Relaxed crystal structures

PCl5 (C2/m), relaxed in r2SCAN+D4:
{"group": "C2/m", "cell": {"a": 14.883, "b": 8.207, "c": 8.845, "beta": 122.53}, "sites": [["P", "2a", 0, 0, 0], ["P", "4i", 0.2339, 0, 0.7157], ["Cl", "2d", 0, 0.5, 0.5], ["Cl", "4i", 0.1619, 0, 0.0637], ["Cl", "4i", 0.2931, 0, 0.5644], ["Cl", "4i", 0.3525, 0, 0.9667], ["Cl", "8j", 0.041, 0.1855, 0.1992], ["Cl", "8j", 0.1463, 0.1953, 0.6634]]}

(POCl3)(Cl2) (Cm), relaxed in r2SCAN+D4:
{"group": "Cm", "cell": {"a": 10.242, "b": 7.263, "c": 5.916, "beta": 116.91}, "sites": [["P", "2a", 0.122, 0, 0.826], ["O", "2a", 0.2623, 0, 0.0547], ["Cl", "2a", -0.0498, 0, -0.101], ["Cl", "4b", 0.0895, 0.2157, 0.5977], ["Cl", "2a", 0.5243, 0, 0.1028], ["Cl", "2a", 0.7382, 0, 0.1899]]}

(POCl3)(Cl2) (Cm), relaxed in PBE+D3:
{"group": "Cm", "cell": {"a": 10.262, "b": 7.365, "c": 5.957, "beta": 117.05}, "sites": [["P", "2a", 0.122, 0, 0.826], ["O", "2a", 0.2626, 0, 0.0579], ["Cl", "2a", -0.0521, 0, -0.1049], ["Cl", "4b", 0.0902, 0.2141, 0.5976], ["Cl", "2a", 0.5226, 0, 0.1051], ["Cl", "2a", 0.7372, 0, 0.188]]}

(POCl3)2(Cl2) (P-1), relaxed in r2SCAN+D4:
{"group": "P-1", "cell": {"a": 7.194, "b": 7.011, "c": 7.839, "alpha": 105.61, "beta": 94.8, "gamma": 55.99}, "sites": [["P", "2i", 0.3139, 0.4024, 0.2113], ["O", "2i", 0.2696, 0.3289, 0.0287], ["Cl", "2i", 0.0714, 0.0911, 0.0087], ["Cl", "2i", 0.5082, 0.5258, 0.2357], ["Cl", "2i", 0.4674, 0.1393, 0.332], ["Cl", "2i", 0.0405, 0.6621, 0.3757]]}

PCl3 (Pnma), relaxed in r2SCAN+D4:
{"group": "Pnma", "cell": {"a": 8.058, "b": 9.543, "c": 5.919}, "sites": [["P", "4c", 0.2188, 0.25, 0.1163], ["Cl", "4c", 0.03, 0.25, 0.8827], ["Cl", "8d", 0.1473, 0.0842, 0.3167]]}

(POCl3)(Cl2)2 (Cm), relaxed in r2SCAN+D4:
{"group": "Cm", "cell": {"a": 11.188, "b": 7.079, "c": 6.629, "beta": 91.74}, "sites": [["P", "2a", 0, 0, 0], ["O", "2a", 0.0365, 0, 0.7897], ["Cl", "2a", 0.1344, 0, 0.2034], ["Cl", "2a", 0.2664, 0, 0.6706], ["Cl", "2a", 0.4391, 0, 0.5942], ["Cl", "2a", 0.6792, 0, 0.4012], ["Cl", "2a", 0.8349, 0, 0.5593], ["Cl", "4b", 0.4017, 0.2771, 0.0727]]}

(POCl3)(Cl2) (P-1), relaxed in r2SCAN+D4:
{"group": "P-1", "cell": {"a": 5.724, "b": 7.756, "c": 8.633, "alpha": 92.49, "beta": 105.51, "gamma": 92.32}, "sites": [["P", "2i", 0.7398, 0.2266, 0.8757], ["O", "2i", 0.576, 0.077, 0.8067], ["Cl", "2i", 0.0913, 0.1886, 0.9105], ["Cl", "2i", 0.6862, 0.433, 0.742], ["Cl", "2i", 0.7533, -0.1404, 0.6156], ["Cl", "2i", 0.7119, 0.3128, 0.0907], ["Cl", "2i", 1.0626, 0.2924, 0.4984]]}

(POCl3)(Cl2) (Pc), relaxed in r2SCAN+D4:
{"group": "Pc", "cell": {"a": 6.27, "b": 7.114, "c": 9.473, "beta": 116.33}, "sites": [["P", "2a", 0, 0.1717, 0], ["O", "2a", 0.2001, 0.1166, 0.1484], ["Cl", "2a", 0.0936, 0.2451, 0.8328], ["Cl", "2a", 0.3045, 0.2752, 0.4189], ["Cl", "2a", 0.4092, 0.3887, 0.6338], ["Cl", "2a", 0.7544, 0.9736, 0.9014], ["Cl", "2a", 0.8164, 0.3905, 1.0224]]}

(PCl4)(SO3Cl) (R3), relaxed in r2SCAN+D4:
{"group": "R3", "cell": {"a": 8.604, "c": 11.214}, "sites": [["P", "3a", 0, 0, 0], ["Cl", "3a", 0, 0, 0.1741], ["Cl", "9b", 0.2421, 0.1594, 0.9426], ["S", "3a", 0, 0, 0.4728], ["Cl", "3a", 0, 0, 0.6663], ["O", "9b", 0.8873, 0.0758, 0.4465]]}
